Relaxed structures from a DFT study of an O vacancy near the interface of ZrO2/SiO2 on Si(001)

They can include metastable forms and reference structures, such as a clean host or a free molecule. Learned potentials proposed many of the starting structures, and made any amorphous part.

A periodic cell (H4O129Si122Zr33, charge +2), relaxed in r2SCAN:
288
Lattice="10.8885 0 0 0 10.8885 0 1.0815 -0.3679 38.1182" pbc="T T T"
O 2.918 2.679 0.147
O 8.381 8.054 0.226
Si 4.085 3.815 0.309
Si 9.502 9.231 0.32
Si 1.644 1.696 0.42
Si 2.046 7.008 0.414
Si 7.246 6.927 0.521
Si 4.157 9.335 0.462
Si 7.557 1.757 0.59
Si 9.232 3.527 0.639
Si 2.87 0.003 1.64
Si 0.289 8.1 1.59
Si 5.722 2.729 1.685
Si 8.35 5.33 1.827
Si 3.07 5.408 1.751
Si 5.683 8.138 1.788
Si 8.514 10.861 1.755
Si 0.155 2.705 1.88
Si 4.322 1.317 3.011
Si 9.833 6.73 3.037
Si 1.588 9.474 3.043
Si 1.614 4.092 3.109
Si 7.083 9.51 3.096
Si 9.838 1.233 3.228
Si 6.984 4.037 3.201
Si 4.394 6.736 3.169
Si 5.676 -0.041 4.432
Si 2.982 2.67 4.42
Si 2.967 8.12 4.435
Si 8.455 8.098 4.416
Si 8.407 2.635 4.49
Si 0.265 5.419 4.483
Si 0.306 10.77 4.536
Si 5.697 5.394 4.579
Si 1.663 1.296 5.837
Si 7.042 1.28 5.836
Si 9.797 4.015 5.831
Si 1.625 6.766 5.835
Si 9.793 9.422 5.844
Si 4.343 9.465 5.82
Si 4.311 4.001 5.854
Si 7.113 6.758 5.855
Si 3.004 -0.063 7.215
Si 0.278 2.645 7.195
Si 5.696 2.644 7.195
Si 2.969 5.386 7.192
Si 8.45 5.369 7.218
Si 0.258 8.079 7.218
Si 5.719 8.105 7.2
Si 8.42 10.792 7.178
Si 9.777 1.271 8.538
Si 4.38 1.284 8.586
Si 1.64 4.018 8.564
Si 7.062 3.993 8.556
Si 4.353 6.717 8.561
Si 9.805 6.719 8.601
Si 1.626 9.441 8.558
Si 7.097 9.437 8.581
Si 5.756 -0.081 9.932
Si 8.405 2.612 9.917
Si 3.042 2.687 9.924
Si 5.712 5.344 9.933
Si 11.166 5.351 9.941
Si 2.998 8.085 9.921
Si 11.117 10.777 9.898
Si 8.425 8.055 9.979
Si 1.637 1.278 11.148
Si 9.756 3.988 11.251
Si 1.645 6.715 11.293
Si 7.048 6.665 11.343
Si 4.415 9.425 11.261
Si 9.773 9.438 11.342
Si 7.082 1.258 11.354
Si 4.422 4.001 11.379
Si 3.047 -0.019 12.476
Si 11.143 2.584 12.488
Si 8.419 5.287 12.705
Si 3.042 5.411 12.681
Si 5.712 8.053 12.713
Si 11.16 8.057 12.659
Si 5.784 2.61 12.797
Si 8.375 10.75 12.757
Si 1.598 3.963 13.797
Si 1.777 9.458 13.8
Si 9.88 1.216 13.944
Si 4.332 1.215 14.037
Si 9.75 6.72 14.026
Si 4.315 6.772 14.179
Si 7.017 9.387 14.198
Si 7.219 3.861 14.259
Si 0.628 0.062 15.128
Si 2.652 2.408 15.159
Si 11.043 5.16 15.153
Si 5.993 5.567 15.326
Si 3.342 8.672 15.348
Si 5.145 10.3 15.34
Si 9.097 2.737 15.518
Si 8.205 7.771 15.502
O 1.602 1.265 15.696
O 10.086 3.995 15.875
O 7.06 6.653 15.918
H 0.949 5.892 16.165
O 11.124 10.121 16.499
O 3.031 3.205 16.563
H 5.456 10.716 16.742
O 5.292 4.945 16.753
O 2.512 8.653 16.823
O 9.18 1.812 16.946
O 8.823 8.188 16.977
Si 1.201 9.319 17.528
Si 2.403 3.463 18.01
O 9.843 5.983 18.019
O 1.208 4.52 18.104
Si 9.675 7.588 18.214
O 11.169 8.209 18.25
Si 5.075 4.676 18.257
Si 9.303 2.001 18.537
O 1.942 2.103 18.701
O 1.683 10.368 18.681
O 9.745 3.492 18.83
O 3.72 4.108 18.815
Si 10.664 4.837 18.808
O 7.89 1.565 19.158
O 6.209 5.019 19.267
Si 1.442 0.819 19.514
O 10.555 1.07 19.632
O 8.91 7.887 19.632
O 6.448 10.266 19.974
O 10.873 5.249 20.331
Si 7.247 0.723 20.416
Si 6.396 5.109 20.934
O 2.07 0.785 20.967
O 8.603 0.298 21.233
Si 9.165 8.136 21.221
O 7.846 4.605 21.327
O 6.261 6.673 21.323
Zr 5.892 8.836 21.27
Si 9.996 1.086 21.354
O 6.471 1.607 21.495
O 5.195 4.187 21.513
O 10.336 9.143 21.511
O 9.999 2.655 21.643
O 3.205 5.824 21.724
Zr 9.825 4.638 21.89
O 4.034 8.309 21.872
O 7.772 8.622 22.008
O 9.343 6.761 22.104
O 2.743 3.239 22.248
O 1.448 7.738 22.218
Si 3.814 4.436 22.293
Si 2.927 7.252 22.425
O 10.767 0.45 22.599
O 5.385 10.315 22.551
Zr 2.89 1.149 22.844
Zr 11.472 9.298 23.185
O 11.324 4.951 23.254
Zr 7.576 6.732 23.327
O 2.477 10.037 23.257
Zr 6.488 0.991 23.462
O 4.738 1.989 23.623
O 6.445 5.112 23.849
O 1.442 1.906 23.909
O 8.425 2.026 23.945
O 3.813 4.664 23.936
O 8.87 4.961 23.97
O 5.852 7.71 24.009
O 3.299 7.288 24.08
Zr 4.363 9.303 24.141
Zr 1.8 3.929 24.327
Zr 10.344 1.534 24.511
O 11.44 7.882 24.748
O 8.684 7.498 24.834
Zr 10.396 6.097 24.875
O 6.096 10.293 24.89
O 10.706 10.508 24.931
O 3.551 0.407 25.099
Zr 7.49 3.709 25.058
Zr 5.022 6.038 25.057
O 6.556 1.792 25.477
O 10.953 3.274 25.465
O 1.375 5.561 25.614
Zr 4.515 2.27 25.764
O 2.699 3.084 26.03
O 5.574 4.095 25.991
Zr 2.145 7.396 26.121
O 3.721 8.854 26.071
O 6.686 6.336 26.391
O 8.488 9.814 26.474
O 3.769 6.118 26.612
Zr 6.701 -0.198 26.785
O 9.775 6.097 26.756
O 9.798 1.437 26.86
Zr 8.248 7.677 26.866
O 1.378 0.84 26.978
O 7.996 3.808 26.954
O 1.304 9.17 26.996
Zr 10.417 10.294 26.971
Zr 2.968 10.55 26.98
Zr 0.98 2.797 27.346
O 4.706 0.924 27.368
O 6.457 8.874 27.652
Zr 6.499 4.956 27.978
O 9.966 8.224 27.998
O 7.235 1.163 28.215
O 1.912 6.959 28.199
O 10.347 3.941 28.317
Zr 8.864 2.459 28.43
O 2.267 3.873 28.462
O 4.922 3.715 28.551
Zr 3.382 5.576 28.647
O 8.015 6.283 28.656
Zr 9.929 5.886 28.891
O 5.245 6.445 28.965
O 2.797 9.761 28.984
O 10.633 10.471 29.031
Zr 0.858 8.597 29.13
Zr 5.61 1.918 29.333
O 0.918 1.975 29.477
O 7.343 3.502 29.475
Zr 5.804 8.39 29.547
O 5.427 10.564 29.782
O 3.728 1.566 29.981
O 10.986 7.049 30.201
O 9.251 1.899 30.354
Zr 2.38 3.048 30.373
O 2.908 5.188 30.528
O 7.429 8.277 30.536
Zr 3.608 10.412 30.664
Zr 10.913 0.583 30.766
O 9.588 4.705 30.9
O 4.444 8.536 31.047
O 0.974 9.441 31.037
O 5.87 2.559 31.375
Zr 7.952 3.303 31.527
O 1.982 0.958 31.759
O 1.082 3.744 31.849
Si 10.606 4.569 32.146
Si 7.728 8.473 32.116
O 3.562 3.451 32.219
O 7.089 4.992 32.22
O 9.891 0.137 32.44
O 2.444 7.287 32.447
O 9.195 7.932 32.395
Zr 11.188 7.98 32.363
O 7.459 10.021 32.475
Si 4.878 2.654 32.679
Zr 2.566 5.251 32.666
O 7.846 1.771 32.769
O 11.254 5.906 32.764
O 6.536 7.642 32.93
O 3.203 9.904 32.86
O 4.296 1.169 33.023
Si 8.416 0.302 33.093
Si 2.774 0.552 33.151
O 4.762 5.997 33.153
Zr 4.099 8.033 33.191
O 9.8 3.658 33.253
Si 6.414 5.988 33.273
O 5.481 3.345 34.026
O 11.208 8.783 34.162
O 1.952 0.839 34.472
O 2.442 5.246 34.615
O 8.287 0.115 34.708
O 7.234 5.868 34.675
Si 10.021 3.478 34.919
O 3.434 7.645 35.027
O 11.545 2.921 35.262
O 8.823 2.543 35.431
O 9.275 7.499 35.443
O 3.523 2.574 35.503
O 9.68 4.95 35.478
Si 1.992 1.989 35.631
Si 5.152 2.82 35.562
Si 10.764 8.172 35.593
Si 7.851 1.274 35.75
O 6.238 1.592 35.695
Si 8.515 6.083 35.671
Si 2.455 6.481 35.663
O 11.84 7.013 35.926
O 5.479 3.802 36.824
O 10.828 9.231 36.845
O 1.914 1.269 37.081
O 2.881 5.881 37.107
O 8.207 0.789 37.236
O 7.889 5.991 37.165
H 10.789 3.58 37.422
H 5.898 9.536 37.373
O 4.16 7.83 38.096

A periodic cell (H4O129Si122Zr33, charge +2), relaxed in r2SCAN:
288
Lattice="10.8885 0 0 0 10.8885 0 1.0815 -0.3679 38.1182" pbc="T T T"
O 2.854 2.737 0.21
Si 4.037 3.857 0.276
O 8.324 8.115 0.272
Si 9.464 9.269 0.267
Si 1.589 1.733 0.41
Si 2.009 7.033 0.362
Si 4.114 9.382 0.416
Si 7.52 1.798 0.55
Si 7.205 6.963 0.497
Si 9.198 3.58 0.599
Si 2.835 0.048 1.627
Si 0.253 8.14 1.569
Si 8.483 0.023 1.738
Si 5.684 2.776 1.671
Si 3.031 5.457 1.746
Si 8.321 5.373 1.816
Si 5.637 8.191 1.766
Si 0.1 2.758 1.877
Si 4.278 1.372 2.98
Si 9.793 6.786 3.005
Si 1.538 9.528 3.009
Si 1.567 4.147 3.079
Si 4.344 6.8 3.142
Si 7.04 9.566 3.057
Si 9.783 1.292 3.214
Si 6.934 4.097 3.17
Si 5.635 0.023 4.41
Si 2.936 2.727 4.406
Si 2.915 8.187 4.42
Si 8.411 8.157 4.397
Si 8.35 2.705 4.479
Si 0.216 5.478 4.468
Si 0.26 10.827 4.519
Si 5.648 5.456 4.559
Si 1.61 1.36 5.809
Si 6.982 1.354 5.808
Si 4.26 4.068 5.823
Si 9.738 4.085 5.803
Si 1.572 6.833 5.803
Si 7.062 6.824 5.822
Si 4.291 9.539 5.785
Si 9.742 9.486 5.817
Si 8.366 -0.014 7.149
Si 2.954 0.006 7.202
Si 0.219 2.716 7.169
Si 5.635 2.714 7.186
Si 8.395 5.441 7.206
Si 2.919 5.458 7.169
Si 0.209 8.147 7.205
Si 5.667 8.179 7.171
Si 9.722 1.346 8.505
Si 1.573 4.098 8.517
Si 7.002 4.069 8.53
Si 4.3 6.798 8.52
Si 1.575 9.515 8.536
Si 7.03 9.534 8.529
Si 4.31 1.361 8.572
Si 9.748 6.798 8.576
Si 5.694 -0.006 9.923
Si 11.058 -0.034 9.883
Si 8.35 2.687 9.896
Si 2.94 2.765 9.899
Si 5.648 5.432 9.908
Si 11.119 5.427 9.924
Si 2.957 8.164 9.907
Si 8.369 8.176 9.926
Si 1.549 1.359 11.143
Si 9.709 4.06 11.213
Si 7.033 1.328 11.323
Si 4.311 4.09 11.313
Si 1.598 6.803 11.264
Si 6.986 6.815 11.252
Si 4.359 9.501 11.258
Si 9.707 9.53 11.32
Si 2.971 0.067 12.477
Si 11.028 2.623 12.53
Si 8.382 5.467 12.574
Si 11.118 8.158 12.633
Si 5.675 2.701 12.686
Si 2.967 5.494 12.678
Si 5.673 8.134 12.721
Si 8.327 -0.054 12.774
Si 1.512 4.027 13.755
Si 1.675 9.577 13.806
Si 4.288 1.301 13.993
Si 7.059 4.115 13.953
Si 9.743 6.798 13.973
Si 9.743 1.308 14.057
Si 4.26 6.857 14.161
Si 6.995 9.456 14.212
Si 2.616 2.52 15.131
Si 10.939 5.168 15.149
Si 0.56 0.155 15.251
Si 8.659 3.004 15.294
Si 3.282 8.746 15.309
Si 5.1 10.39 15.315
Si 5.927 5.651 15.355
Si 8.247 7.82 15.522
O 1.572 1.371 15.633
O 9.83 4.079 15.724
O 7.068 6.73 15.79
H 0.86 5.796 16.212
O 3.027 3.356 16.442
O 7.882 2.442 16.603
O 11.219 10.221 16.636
H 5.393 -0.067 16.71
O 5.403 5 16.729
O 2.495 8.625 16.756
O 8.928 8.083 16.98
Si 1.292 9.331 17.631
Si 2.647 3.35 18.028
O 10.051 5.898 17.985
Si 7.67 2.953 18.16
O 1.124 3.989 18.163
Si 5.583 4.35 18.214
Si 9.787 7.477 18.246
O 11.228 8.211 18.276
O 2.646 1.832 18.549
O 9.193 3.513 18.541
O 4.017 4.009 18.657
Si 10.518 4.498 18.702
O 1.975 10.221 18.776
O 7.263 1.685 19.067
O 6.078 5.455 19.297
Si 2.067 0.743 19.586
O 8.98 7.721 19.643
O 0.573 1.259 19.956
O 6.608 10.18 20.014
Si 7.47 0.655 20.303
O 10.739 4.798 20.255
O 9.077 0.378 20.383
O 2.966 0.595 20.907
Si 6.408 5.216 20.873
Si 10.35 1.063 21.094
O 7.848 4.578 21.189
Si 9.204 8.035 21.236
Zr 5.965 8.879 21.359
O 5.305 4.186 21.497
O 6.36 6.711 21.508
O 10.409 8.991 21.503
O 7.072 1.264 21.732
O 3.273 5.78 21.723
O 10.03 2.456 21.919
Zr 9.752 4.503 21.899
O 4.12 8.268 21.94
O 7.867 8.644 22.041
O 9.348 6.654 22.122
O 2.88 3.164 22.209
O 1.532 7.68 22.216
Si 3.913 4.391 22.26
O 10.936 0.286 22.395
Si 3.009 7.198 22.441
O 5.317 10.364 22.642
Zr 3.189 1.051 22.839
O 11.328 4.861 23.208
Zr 0.662 9.236 23.154
O 2.542 9.981 23.346
Zr 7.589 6.679 23.375
Zr 6.586 0.89 23.635
O 4.908 2.012 23.7
O 1.598 1.818 23.782
O 3.865 4.623 23.912
O 6.479 5.061 23.91
Zr 10.423 1.548 24.043
O 8.875 4.9 23.995
O 8.412 2.032 24.083
O 3.334 7.224 24.111
O 5.883 7.662 24.086
Zr 1.864 3.841 24.223
Zr 4.413 9.229 24.209
O 11.461 7.854 24.748
Zr 10.43 6.047 24.826
O 10.642 10.618 24.833
O 8.719 7.481 24.856
O 6.235 10.165 24.964
Zr 7.528 3.657 25.127
Zr 5.034 5.975 25.074
O 3.717 0.339 25.154
O 10.993 3.115 25.323
O 1.384 5.488 25.568
O 6.6 1.697 25.658
Zr 4.553 2.238 25.852
O 2.715 3.04 25.978
O 5.6 4.048 26.031
Zr 2.134 7.329 26.116
O 3.725 8.77 26.124
O 6.699 6.297 26.434
O 3.761 6.043 26.627
O 8.591 9.786 26.614
O 9.775 6.018 26.704
Zr 6.79 -0.218 26.863
Zr 8.291 7.614 26.875
Zr 10.511 10.429 26.9
O 1.472 0.808 26.992
O 8.003 3.767 27.039
O 1.285 9.142 26.992
Zr 3.031 10.48 27.01
O 9.925 1.485 27.129
Zr 0.931 2.758 27.227
O 4.723 0.876 27.465
O 6.485 8.831 27.692
Zr 6.497 4.923 28.009
O 9.978 7.979 28.127
O 1.863 6.865 28.182
O 7.281 1.13 28.325
O 10.397 3.946 28.329
O 2.256 3.763 28.442
Zr 8.899 2.497 28.542
O 4.908 3.64 28.55
Zr 3.346 5.481 28.62
O 8.02 6.203 28.678
Zr 9.958 5.897 28.878
O 5.202 6.387 28.993
O 2.815 9.666 28.99
O 10.617 10.361 29.022
Zr 0.844 8.541 29.118
Zr 5.609 1.868 29.352
O 0.864 1.897 29.527
Zr 5.783 8.327 29.542
O 7.295 3.47 29.56
O 5.406 10.493 29.825
O 3.715 1.505 30.036
O 11.038 6.996 30.283
Zr 2.333 2.967 30.355
O 9.23 1.868 30.462
O 2.86 5.123 30.523
O 7.396 8.215 30.559
Zr 3.582 10.353 30.671
Zr 10.88 0.502 30.758
O 9.547 4.66 30.926
O 0.983 9.398 31.043
O 4.431 8.478 31.087
O 5.849 2.492 31.424
Zr 7.919 3.252 31.568
O 1.948 0.904 31.793
O 1.053 3.699 31.863
Si 10.578 4.524 32.149
Si 7.7 8.43 32.129
O 3.522 3.404 32.234
O 7.072 4.955 32.263
Zr 11.163 7.916 32.307
O 9.165 7.891 32.425
O 9.87 0.069 32.472
O 2.414 7.237 32.451
O 7.428 9.976 32.503
Zr 2.522 5.201 32.63
Si 4.834 2.61 32.689
O 11.22 5.851 32.8
O 7.82 1.73 32.855
O 3.191 9.863 32.899
O 6.509 7.606 32.962
Si 8.397 0.252 33.109
O 4.255 1.147 33.114
Si 2.742 0.504 33.17
O 4.733 5.953 33.172
Zr 4.078 7.989 33.158
O 9.775 3.62 33.28
Si 6.378 5.956 33.285
O 5.441 3.327 34.035
O 11.213 8.729 34.145
O 1.919 0.802 34.502
O 2.401 5.205 34.616
O 8.261 0.064 34.742
O 7.192 5.841 34.706
Si 9.988 3.454 34.919
O 3.406 7.622 35.039
O 11.508 2.902 35.3
O 8.805 2.517 35.48
Si 5.114 2.803 35.545
O 9.642 4.918 35.514
O 9.257 7.476 35.471
Si 1.954 1.971 35.621
O 3.489 2.551 35.559
Si 2.426 6.457 35.625
Si 10.757 8.14 35.556
Si 7.816 1.251 35.732
O 6.204 1.585 35.731
Si 8.488 6.063 35.657
O 11.82 6.995 35.981
O 5.437 3.806 36.813
O 10.794 9.232 36.811
O 1.862 1.273 37.1
O 2.865 5.867 37.098
O 8.149 0.774 37.248
O 7.86 5.998 37.172
H 5.845 9.584 37.327
H 10.799 3.662 37.414
O 4.112 7.873 38.094

A periodic cell (H4O129Si122Zr33, charge +1, net moment 1 μB), relaxed in r2SCAN:
288
Lattice="10.8885 0 0 0 10.8885 0 1.0815 -0.3679 38.1182" pbc="T T T"
O 2.828 2.762 0.16
O 8.288 8.147 0.219
Si 4.019 3.874 0.301
Si 9.443 9.29 0.294
Si 1.573 1.755 0.433
Si 1.983 7.064 0.404
Si 4.073 9.41 0.449
Si 7.183 6.993 0.516
Si 7.497 1.821 0.589
Si 9.162 3.606 0.63
Si 2.8 0.079 1.646
Si 0.219 8.167 1.575
Si 8.462 0.046 1.748
Si 5.653 2.8 1.675
Si 3.013 5.484 1.748
Si 8.286 5.412 1.827
Si 5.607 8.216 1.768
Si 0.079 2.787 1.876
Si 4.242 1.41 3.009
Si 9.754 6.825 3.035
Si 1.497 9.562 3.034
Si 1.532 4.187 3.101
Si 7.002 9.603 3.078
Si 9.753 1.331 3.232
Si 6.896 4.134 3.186
Si 4.313 6.835 3.165
Si 5.596 0.06 4.422
Si 2.897 2.771 4.414
Si 2.879 8.224 4.426
Si 8.371 8.2 4.408
Si 0.224 -0.018 4.534
Si 8.312 2.745 4.483
Si 0.183 5.523 4.479
Si 5.616 5.496 4.571
Si 1.571 1.411 5.834
Si 6.936 1.405 5.829
Si 4.216 4.117 5.846
Si 9.694 4.135 5.822
Si 1.528 6.886 5.829
Si 7.021 6.873 5.848
Si 9.695 9.536 5.841
Si 4.246 9.584 5.809
Si 8.321 0.042 7.158
Si 2.91 0.059 7.217
Si 5.585 2.765 7.203
Si 11.063 2.771 7.178
Si 2.874 5.512 7.177
Si 8.354 5.496 7.221
Si 5.623 8.231 7.182
Si 11.052 8.202 7.221
Si 9.673 1.406 8.526
Si 1.521 4.162 8.539
Si 4.247 6.857 8.54
Si 6.98 9.6 8.55
Si 4.252 1.423 8.607
Si 6.954 4.126 8.554
Si 9.699 6.862 8.609
Si 1.521 9.58 8.565
Si 11.006 0.04 9.903
Si 5.648 0.061 9.939
Si 8.306 2.749 9.908
Si 2.871 2.829 9.925
Si 5.594 5.493 9.913
Si 11.068 5.488 9.943
Si 2.905 8.225 9.916
Si 8.32 8.258 9.943
Si 1.461 1.445 11.203
Si 9.659 4.118 11.247
Si 4.252 4.161 11.332
Si 1.541 6.875 11.29
Si 6.93 6.886 11.258
Si 4.296 9.578 11.274
Si 6.988 1.4 11.353
Si 9.652 9.624 11.358
Si 2.912 0.145 12.476
Si 10.937 2.703 12.614
Si 8.329 5.544 12.556
Si 11.064 8.247 12.641
Si 5.619 2.772 12.692
Si 2.904 5.558 12.691
Si 5.62 8.21 12.711
Si 8.282 0.051 12.83
Si 1.462 4.098 13.824
Si 1.595 9.692 13.829
Si 4.234 1.373 14.002
Si 6.991 4.218 13.957
Si 9.678 6.875 13.968
Si 9.617 1.438 14.224
Si 4.194 6.947 14.158
Si 6.937 9.526 14.223
Si 2.595 2.582 15.158
Si 10.881 5.282 15.162
Si 0.501 0.276 15.28
Si 5.873 5.767 15.309
Si 3.223 8.83 15.279
Si 5.039 10.453 15.311
Si 8.527 3.228 15.428
Si 8.186 7.89 15.5
O 1.542 1.461 15.727
O 9.761 4.239 15.836
O 7.006 6.809 15.878
H 0.79 5.954 16.213
O 3.073 3.381 16.5
H 5.31 -0.012 16.718
O 5.37 5.021 16.701
O 11.182 10.318 16.673
O 7.66 3.015 16.848
O 2.457 8.671 16.754
O 8.924 8.154 16.959
Si 1.293 9.432 17.609
Si 2.588 3.46 18.032
O 1.063 4.035 18.111
O 10.058 6.005 18.068
Si 9.791 7.6 18.217
Si 5.117 5.131 18.269
O 11.22 8.345 18.327
Si 7.784 3.183 18.44
O 2.75 2.021 18.719
O 3.739 4.425 18.727
O 2.049 10.342 18.71
O 9.297 3.614 18.772
Si 10.591 4.644 18.768
O 6.573 4.412 19.046
O 7.276 1.863 19.183
Si 2.145 0.808 19.595
O 8.954 7.823 19.611
O 0.636 1.282 19.97
O 6.663 10.239 20.014
Si 7.508 0.718 20.333
O 10.917 4.918 20.31
O 9.118 0.445 20.389
Si 6.573 4.888 20.808
O 3.027 0.557 20.917
Si 10.427 1.059 21.109
O 6.443 6.47 21.083
Si 9.183 7.982 21.206
Zr 5.978 8.813 21.225
O 7.966 4.297 21.271
O 5.302 4.051 21.369
O 10.333 8.951 21.618
O 3.307 5.711 21.672
O 7.107 1.268 21.777
O 4.175 8.171 21.835
Zr 9.911 4.476 21.915
O 10.152 2.437 21.973
O 9.33 6.562 22.017
O 7.799 8.489 22.008
O 2.9 3.1 22.195
Si 3.941 4.32 22.2
O 1.575 7.654 22.155
O 11.019 0.244 22.385
Si 3.045 7.138 22.381
O 5.414 10.249 22.598
Zr 3.234 0.998 22.849
O 11.436 4.86 23.228
Zr 0.712 9.179 23.159
Zr 7.647 6.604 23.333
O 2.62 9.908 23.327
Zr 6.629 0.798 23.648
O 4.963 1.938 23.689
O 1.662 1.765 23.813
O 6.542 4.981 23.824
O 3.93 4.561 23.85
O 8.959 4.833 23.974
O 3.379 7.165 24.049
O 5.919 7.556 23.969
Zr 10.489 1.484 24.069
O 8.472 1.93 24.092
Zr 1.937 3.783 24.244
Zr 4.473 9.153 24.168
O 11.515 7.776 24.73
O 8.754 7.391 24.814
O 10.71 10.54 24.824
Zr 10.483 5.973 24.862
Zr 5.087 5.895 25.021
O 6.263 10.065 24.967
O 3.766 0.293 25.139
Zr 7.586 3.581 25.081
O 11.046 3.078 25.319
O 1.443 5.424 25.602
O 6.646 1.613 25.654
Zr 4.61 2.167 25.876
O 2.781 2.994 25.983
O 5.662 3.984 25.951
Zr 2.2 7.272 26.107
O 3.777 8.71 26.083
O 6.745 6.24 26.375
O 3.833 5.984 26.585
O 8.631 9.722 26.588
O 9.812 5.97 26.717
Zr 8.328 7.557 26.869
Zr 10.549 10.37 26.909
Zr 6.824 10.601 26.872
O 1.517 0.756 26.968
O 8.05 3.711 26.991
O 1.33 9.082 26.973
Zr 3.066 10.414 26.992
O 9.968 1.432 27.105
Zr 0.979 2.705 27.248
O 4.772 0.783 27.457
O 6.531 8.762 27.691
Zr 6.54 4.862 27.959
O 10.016 7.935 28.12
O 1.956 6.841 28.171
O 7.328 1.07 28.316
O 10.431 3.903 28.319
O 4.97 3.547 28.448
O 2.303 3.715 28.438
Zr 8.938 2.445 28.531
Zr 3.395 5.429 28.612
O 8.041 6.169 28.644
Zr 9.98 5.848 28.904
O 5.256 6.314 28.966
O 2.849 9.64 28.98
O 10.658 10.318 29.007
Zr 0.887 8.492 29.121
Zr 5.656 1.815 29.358
O 0.905 1.854 29.496
O 7.337 3.436 29.527
Zr 5.813 8.265 29.548
O 5.456 10.458 29.823
O 3.756 1.476 30.015
O 11.096 6.94 30.259
O 9.278 1.844 30.44
Zr 2.363 2.929 30.367
O 2.931 5.069 30.506
O 7.425 8.174 30.556
Zr 3.628 10.322 30.669
Zr 10.917 0.466 30.759
O 9.575 4.654 30.901
O 0.999 9.363 31.034
O 4.454 8.439 31.061
O 5.863 2.5 31.403
Zr 7.945 3.24 31.567
O 1.976 0.882 31.771
O 1.07 3.684 31.836
Si 10.598 4.51 32.139
Si 7.734 8.393 32.13
O 3.53 3.364 32.241
O 7.093 4.937 32.245
Zr 11.201 7.899 32.346
O 2.445 7.208 32.438
O 9.202 7.848 32.392
O 9.894 0.055 32.459
O 7.472 9.94 32.497
Si 4.86 2.589 32.693
Zr 2.551 5.174 32.654
O 7.833 1.694 32.796
O 11.25 5.829 32.791
O 3.21 9.837 32.868
O 6.534 7.578 32.952
Si 8.421 0.23 33.112
O 4.293 1.105 33.062
Si 2.771 0.484 33.161
O 4.756 5.929 33.161
Zr 4.101 7.962 33.179
O 9.777 3.61 33.25
Si 6.403 5.926 33.29
O 5.461 3.308 34.029
O 11.208 8.736 34.143
O 1.944 0.787 34.481
O 2.431 5.211 34.614
O 8.269 0.069 34.734
O 7.212 5.815 34.699
Si 9.996 3.446 34.913
O 3.417 7.611 35.02
O 11.519 2.885 35.251
O 8.796 2.516 35.425
O 9.259 7.472 35.434
O 3.497 2.54 35.507
O 9.657 4.918 35.48
Si 1.965 1.955 35.622
Si 5.123 2.799 35.563
Si 10.75 8.15 35.575
Si 7.823 1.25 35.749
O 6.209 1.573 35.71
Si 8.499 6.058 35.675
Si 2.433 6.455 35.652
O 11.819 6.991 35.93
O 5.436 3.806 36.81
O 10.797 9.233 36.812
O 1.864 1.273 37.089
O 2.858 5.893 37.115
O 7.869 6.002 37.17
O 8.169 0.802 37.252
H 10.728 3.655 37.415
H 5.803 9.618 37.358
O 4.07 7.909 38.083
